Relaxed structures: K(110) on VN(110) (rock salt structure)

The metal film is strained to fit the substrate, and the learned potential PET-MAD placed it. DFT then relaxed the substrate's upper half and the film's two nearest planes, with the rest of the film rigid.

The substrate's slab alone (54 N and 54 V atoms), relaxed in r2SCAN+rVV10:
108
Lattice="2.894 8.1855 0 -11.576 4.0927 0 0 0 32.4673" pbc="T T F"
N -10.124 4.094 5.5
N -7.23 4.094 5.5
N -4.336 4.094 5.5
N -1.442 4.094 5.5
N -10.124 8.187 5.5
N -7.23 8.187 5.5
N -4.336 8.187 5.5
N -1.442 8.187 5.5
N 1.452 8.187 5.5
V -4.337 2.047 5.753
V -1.443 2.047 5.753
V -10.125 6.14 5.753
V -7.231 6.14 5.753
V -4.337 6.14 5.753
V -1.443 6.14 5.753
V 1.451 6.14 5.753
V -7.231 10.233 5.753
V -4.337 10.233 5.753
V -11.568 4.089 6.801
V -8.674 4.089 6.801
V -5.78 4.089 6.801
V -2.886 4.089 6.801
V 0.008 4.089 6.801
V -8.674 8.182 6.801
V -5.78 8.182 6.801
V -2.886 8.182 6.801
V 0.008 8.182 6.801
N -2.891 2.043 6.971
N 0.003 2.043 6.971
N -8.679 6.136 6.971
N -5.785 6.136 6.971
N -2.891 6.136 6.971
N 0.003 6.136 6.971
N -8.679 10.229 6.971
N -5.785 10.229 6.971
N -2.891 10.229 6.971
V -4.341 2.046 8.432
V -1.447 2.046 8.432
N -10.129 4.093 8.432
N -7.235 4.093 8.432
N -4.341 4.093 8.432
N -1.447 4.093 8.432
N 1.447 4.093 8.432
V -10.129 6.139 8.432
V -7.235 6.139 8.432
V -4.341 6.139 8.432
V -1.447 6.139 8.432
V 1.447 6.139 8.432
N -7.235 8.185 8.432
N -4.341 8.185 8.432
N -1.447 8.185 8.432
N 1.447 8.185 8.432
V -7.235 10.232 8.432
V -4.341 10.232 8.432
V 0.004 0.173 9.788
V -8.678 3.962 9.792
V 0.001 3.962 9.79
V -5.819 4.106 9.831
V -2.886 4.266 9.789
V -2.89 8.054 9.792
V -8.711 8.19 9.836
V -0.032 8.19 9.835
V -5.785 8.361 9.787
N -2.878 2.098 9.863
N -0.005 2.062 9.906
N -8.68 6.102 9.898
N 0.001 6.101 9.898
N -5.774 6.192 9.865
N -2.9 6.154 9.906
N -5.792 10.248 9.905
N -2.894 10.197 9.897
N -8.666 10.284 9.863
N -7.193 4.046 11.326
N -10.119 4.122 11.311
N -4.339 4.092 11.297
N -1.437 4.121 11.311
N -10.09 8.136 11.325
N -1.408 8.136 11.325
N -7.232 8.189 11.299
N -4.331 8.215 11.311
N 1.448 8.184 11.299
V -4.206 2.018 11.415
V -7.101 6.114 11.419
V 1.583 6.107 11.413
V -1.544 2.07 11.452
V -4.441 6.163 11.451
V -7.33 10.259 11.452
V -9.967 6.101 11.644
V -1.28 6.101 11.646
V -4.174 10.194 11.649
V -0.021 0.04 12.527
V -8.627 3.933 12.515
V 0.052 3.923 12.516
V -2.915 4.135 12.527
V -2.841 8.01 12.518
V -5.806 8.23 12.528
V -5.745 4.466 12.593
V -8.64 8.541 12.589
V 0.04 8.553 12.593
N 0.014 2.03 12.804
N -8.607 6.099 12.756
N -2.88 6.122 12.805
N 0.077 6.095 12.754
N -5.772 10.222 12.802
N -2.817 10.191 12.753
N -2.888 2.238 12.947
N -8.675 10.416 12.943
N -5.781 6.334 12.951

The strained film alone (24 K atoms), relaxed in r2SCAN+rVV10:
24
Lattice="2.894 8.1855 0 -11.576 4.0927 0 0 0 32.4673" pbc="T T F"
K 0.759 6.261 15.237
K -0.778 2.156 15.328
K -7.986 6.136 15.303
K -6.612 10.233 15.327
K -5.049 2.118 15.442
K -3.704 6.23 15.478
K -9.374 8.3 19.23
K -10.847 4.217 19.257
K -6.091 5.416 19.345
K -1.095 7.103 19.286
K -4.623 9.506 19.3
K -2.595 3.015 19.357
K -5.024 2.125 23.194
K -0.201 3.489 23.194
K -8.401 4.854 23.194
K -3.577 6.218 23.194
K 1.246 7.582 23.194
K -6.954 8.946 23.194
K -2.613 2.807 26.943
K -10.812 4.172 26.943
K -5.989 5.536 26.943
K -1.166 6.9 26.943
K -9.365 8.264 26.943
K -4.542 9.629 26.943

The substrate's slab alone (54 N and 54 V atoms), relaxed in r2SCAN+rVV10:
108
Lattice="2.894 8.1855 0 -11.576 4.0927 0 0 0 32.4673" pbc="T T F"
N -10.124 4.094 5.5
N -7.23 4.094 5.5
N -4.336 4.094 5.5
N -1.442 4.094 5.5
N -10.124 8.187 5.5
N -7.23 8.187 5.5
N -4.336 8.187 5.5
N -1.442 8.187 5.5
N 1.452 8.187 5.5
V -4.337 2.047 5.753
V -1.443 2.047 5.753
V -10.125 6.14 5.753
V -7.231 6.14 5.753
V -4.337 6.14 5.753
V -1.443 6.14 5.753
V 1.451 6.14 5.753
V -7.231 10.233 5.753
V -4.337 10.233 5.753
V -11.568 4.089 6.801
V -8.674 4.089 6.801
V -5.78 4.089 6.801
V -2.886 4.089 6.801
V 0.008 4.089 6.801
V -8.674 8.182 6.801
V -5.78 8.182 6.801
V -2.886 8.182 6.801
V 0.008 8.182 6.801
N -2.891 2.043 6.971
N 0.003 2.043 6.971
N -8.679 6.136 6.971
N -5.785 6.136 6.971
N -2.891 6.136 6.971
N 0.003 6.136 6.971
N -8.679 10.229 6.971
N -5.785 10.229 6.971
N -2.891 10.229 6.971
V -4.341 2.046 8.432
V -1.447 2.046 8.432
N -10.129 4.093 8.432
N -7.235 4.093 8.432
N -4.341 4.093 8.432
N -1.447 4.093 8.432
N 1.447 4.093 8.432
V -10.129 6.139 8.432
V -7.235 6.139 8.432
V -4.341 6.139 8.432
V -1.447 6.139 8.432
V 1.447 6.139 8.432
N -7.235 8.185 8.432
N -4.341 8.185 8.432
N -1.447 8.185 8.432
N 1.447 8.185 8.432
V -7.235 10.232 8.432
V -4.341 10.232 8.432
V -8.68 4.085 9.809
V -5.788 4.085 9.809
V -2.892 4.085 9.809
V 0 4.085 9.809
V -8.68 8.178 9.809
V -5.787 8.178 9.809
V -2.893 8.178 9.809
V 0.002 8.178 9.809
V -8.682 12.27 9.809
N -2.895 2.041 9.898
N -0.001 2.041 9.898
N -8.683 6.134 9.898
N -5.789 6.134 9.898
N -2.895 6.134 9.898
N -0.001 6.134 9.898
N -8.683 10.226 9.898
N -5.789 10.226 9.898
N -2.895 10.226 9.898
N -10.131 4.088 11.313
N -7.237 4.088 11.314
N -4.343 4.088 11.313
N -1.449 4.088 11.314
N 1.445 4.088 11.313
N -7.237 8.181 11.313
N -4.343 8.181 11.313
N -1.449 8.181 11.313
N 1.445 8.181 11.314
V -4.346 2.042 11.512
V -1.452 2.042 11.513
V -10.134 6.135 11.512
V -7.24 6.135 11.513
V -4.346 6.135 11.512
V -1.452 6.135 11.513
V 1.442 6.135 11.513
V -7.24 10.228 11.513
V -4.346 10.228 11.513
V -8.686 4.089 12.535
V -5.791 4.089 12.535
V -2.898 4.089 12.535
V -0.003 4.089 12.535
V -8.685 8.182 12.535
V -5.791 8.182 12.535
V -2.897 8.182 12.535
V -0.003 8.182 12.535
V 2.891 8.182 12.535
N -2.898 2.043 12.807
N -0.004 2.043 12.807
N -8.686 6.136 12.807
N -5.792 6.136 12.807
N -2.898 6.136 12.807
N -0.004 6.136 12.807
N -8.686 10.229 12.807
N -5.792 10.229 12.807
N -2.898 10.229 12.807

The strained film alone (24 K atoms), relaxed in r2SCAN+rVV10:
24
Lattice="2.894 8.1855 0 -11.576 4.0927 0 0 0 32.4673" pbc="T T F"
K -4.898 2.15 14.844
K -0.075 3.515 14.844
K -8.274 4.879 14.844
K -3.451 6.243 14.844
K 1.372 7.607 14.844
K -6.827 8.972 14.844
K -2.502 2.824 18.735
K -10.701 4.188 18.735
K -5.878 5.552 18.735
K -1.055 6.916 18.735
K -9.254 8.281 18.735
K -4.431 9.645 18.735
K -4.91 2.138 22.536
K -0.087 3.502 22.536
K -8.286 4.866 22.536
K -3.463 6.23 22.536
K 1.36 7.595 22.536
K -6.84 8.959 22.536
K -2.499 2.82 26.285
K -10.698 4.184 26.285
K -5.875 5.548 26.285
K -1.052 6.913 26.285
K -9.251 8.277 26.285
K -4.428 9.641 26.285
